Relaxed structures: HgSnAs2

One point defect at a time was put into HgSnAs2: Hg-on-As antisite; As-on-Hg antisite; He interstitial. The perfect cell has 32 atoms. Its lattice was held, and the atoms relaxed.

HgSnAs2 (I-42d), relaxed in PBEsol:
{"group": "I-42d", "cell": {"a": 6.11, "c": 12.051}, "sites": [["As", "8d", 0.2498, 0.75, 0.625], ["Hg", "4a", 0, 0, 0], ["Sn", "4b", 0, 0, 0.5]]}

A neutral Hg-on-As antisite in HgSnAs2 (I-42d), 32-atom cell, relaxed in r2SCAN:
32
Lattice="6.1472 -6.1472 0 -6.1472 -6.1472 0 0 -6.1472 -12.076" pbc="T T T"
Sn 3.106 -9.27 -12.072
Hg 0.029 -6.319 -11.98
As -1.453 -10.879 -10.689
As 1.647 -13.8 -10.633
As 4.639 -10.805 -10.545
As 1.653 -7.745 -10.506
Hg -0.185 -15.049 -9.281
Hg -0.027 -9.302 -9.155
Sn -3.063 -12.193 -9.056
Sn 3.085 -12.296 -9.012
As -1.459 -7.663 -7.584
As -1.615 -13.81 -7.511
As 1.537 -10.768 -7.547
Hg -4.61 -10.377 -7.547
Sn -0.011 -12.296 -6.083
Sn -0.011 -6.046 -6.039
Hg 3.101 -9.302 -5.939
Hg -2.889 -8.902 -5.814
As 1.42 -7.745 -4.589
As -1.566 -10.805 -4.55
As -4.721 -7.652 -4.462
As -1.621 -4.732 -4.406
Hg 3.045 -6.319 -3.115
Sn -0.032 -9.27 -3.023
Sn -0.055 -3.145 -3.018
Hg -3.213 -6.173 -2.825
As 1.644 -4.591 -1.628
As -1.537 -7.738 -1.509
As 4.61 -7.728 -1.509
As 1.429 -10.738 -1.391
Hg 0.139 -6.173 -0.194
Sn -3.019 -3.145 -0.001

A neutral Hg-on-As antisite in HgSnAs2 (I-42d), 32-atom cell, relaxed in PBEsol:
32
Lattice="6.11 -6.11 0 -6.11 -6.11 0 0 -6.11 -12.0511" pbc="T T T"
Sn -2.998 -9.24 -12.044
Sn 3.09 -9.202 -12.046
Hg 0.041 -6.284 -11.972
As -1.44 -10.831 -10.651
As 1.612 -13.726 -10.6
As 4.622 -10.755 -10.539
As 1.624 -7.694 -10.472
Hg -0.216 -14.979 -9.267
Hg -0.038 -9.247 -9.142
Sn 3.057 -12.219 -8.991
Sn -3.068 -12.111 -9.005
As -1.446 -7.631 -7.576
As -1.609 -13.741 -7.488
As 1.527 -10.668 -7.532
Hg -4.582 -10.245 -7.532
Sn -0.002 -12.219 -6.073
Sn 0.013 -6.001 -6.059
Hg 3.093 -9.247 -5.922
Hg -2.839 -8.869 -5.797
As 1.431 -7.694 -4.592
As -1.567 -10.755 -4.525
As -4.667 -7.616 -4.464
As -1.615 -4.721 -4.413
Hg 3.014 -6.284 -3.092
Sn -0.035 -9.202 -3.018
Sn -0.057 -3.13 -3.02
Hg -3.2 -6.136 -2.836
As 1.633 -4.573 -1.619
As -1.527 -7.657 -1.506
As 4.582 -7.668 -1.506
As 1.422 -10.683 -1.394
Hg 0.145 -6.136 -0.176

A neutral As-on-Hg antisite in HgSnAs2 (I-42d), 32-atom cell, relaxed in r2SCAN:
{"group": "I-4", "cell": {"a": 8.694, "c": 24.152}, "sites": [["As", "2d", 0, 0.5, 0.75], ["As", "8g", 0.001, 0.7509, 0.6888], ["As", "8g", 0.0015, 0.2499, 0.1872], ["As", "8g", 0.0019, 0.7516, 0.4361], ["As", "8g", 0.0036, 0.7469, 0.9387], ["Hg", "2a", 0, 0, 0], ["Hg", "2b", 0, 0, 0.5], ["Hg", "2c", 0, 0.5, 0.25], ["Hg", "8g", 0.2455, 0.2469, 0.8765], ["Sn", "4e", 0, 0, 0.2482], ["Sn", "4f", 0, 0.5, 0.0021], ["Sn", "8g", 0.2482, 0.7494, 0.8745]]}

A neutral As-on-Hg antisite in HgSnAs2 (I-42d), 32-atom cell, relaxed in PBEsol:
{"group": "I-4", "cell": {"a": 8.641, "c": 24.102}, "sites": [["As", "2d", 0, 0.5, 0.75], ["As", "8g", 0.0002, 0.2466, 0.4361], ["As", "8g", 0.0003, 0.7484, 0.1872], ["As", "8g", 0.002, 0.7482, 0.939], ["As", "8g", 0.0027, 0.7497, 0.6886], ["Hg", "2a", 0, 0, 0], ["Hg", "2b", 0, 0, 0.5], ["Hg", "2c", 0, 0.5, 0.25], ["Hg", "8g", 0.2448, 0.2473, 0.8763], ["Sn", "4e", 0, 0, 0.248], ["Sn", "4f", 0, 0.5, 0.0025], ["Sn", "8g", 0.2481, 0.7496, 0.8747]]}

A neutral He interstitial in HgSnAs2 (I-42d), 32-atom cell, relaxed in r2SCAN:
33
Lattice="6.1472 -6.1472 0 -6.1472 -6.1472 0 0 -6.1472 -12.076" pbc="T T T"
Hg 6.059 -12.267 -12.065
Sn 3.026 -15.353 -12.005
Sn 3.012 -9.193 -12.043
Hg -0.144 -12.164 -11.946
As 1.505 -13.765 -10.532
As 4.545 -10.713 -10.532
As 1.514 -7.624 -10.545
As -1.618 -10.655 -10.422
Hg -0.027 -15.317 -9.042
Sn -3.122 -12.274 -8.993
Sn 3.049 -12.264 -9.025
Hg 0.049 -9.137 -8.956
As -1.585 -13.804 -7.501
As -4.688 -10.764 -7.514
As 1.522 -10.768 -7.491
As -1.584 -7.635 -7.5
Sn -0.041 -12.28 -6.011
Hg 3 -9.169 -5.962
Hg -3.218 -9.136 -6.042
Sn -0.062 -6.118 -5.981
As -1.546 -10.657 -4.585
As -4.683 -7.626 -4.451
As 1.474 -7.619 -4.467
As -1.564 -4.566 -4.48
Hg 3.128 -6.015 -3.058
Sn -0.049 -9.208 -2.997
Sn -0.037 -3.051 -2.959
Hg -3.071 -6.118 -2.942
As 1.492 -10.723 -1.465
As 4.543 -7.687 -1.485
He 1.489 -7.567 -1.465
As 1.491 -4.585 -1.464
As -1.564 -7.686 -1.441

A neutral He interstitial in HgSnAs2 (I-42d), 32-atom cell, relaxed in PBEsol:
33
Lattice="6.11 -6.11 0 -6.11 -6.11 0 0 -6.11 -12.0511" pbc="T T T"
Sn 3.009 -15.263 -11.979
Hg 6.016 -12.191 -12.037
Sn 2.997 -9.14 -12.019
Hg -0.146 -12.089 -11.929
As 1.476 -13.677 -10.518
As 4.539 -10.643 -10.504
As 1.487 -7.576 -10.529
As -1.589 -10.59 -10.396
Hg -0.019 -15.219 -9.021
Sn -3.104 -12.203 -8.974
Sn 3.028 -12.189 -9.007
Hg 0.048 -9.078 -8.943
As -1.575 -13.742 -7.485
As -4.661 -10.682 -7.498
As 1.511 -10.681 -7.476
As -1.575 -7.607 -7.486
Sn -0.043 -12.203 -5.999
Hg -3.194 -9.084 -6.031
Hg 2.983 -9.115 -5.951
Sn -0.065 -6.08 -5.965
As -1.558 -10.591 -4.576
As 1.488 -7.569 -4.456
As -1.575 -4.536 -4.466
As -4.634 -7.578 -4.446
Sn -0.046 -9.152 -2.993
Hg 3.106 -5.98 -3.045
Sn -0.033 -3.029 -2.953
Hg -3.058 -6.082 -2.935
As 1.48 -10.678 -1.46
As 4.514 -7.621 -1.482
He 1.481 -7.545 -1.46
As 1.481 -4.578 -1.461
As -1.553 -7.62 -1.44
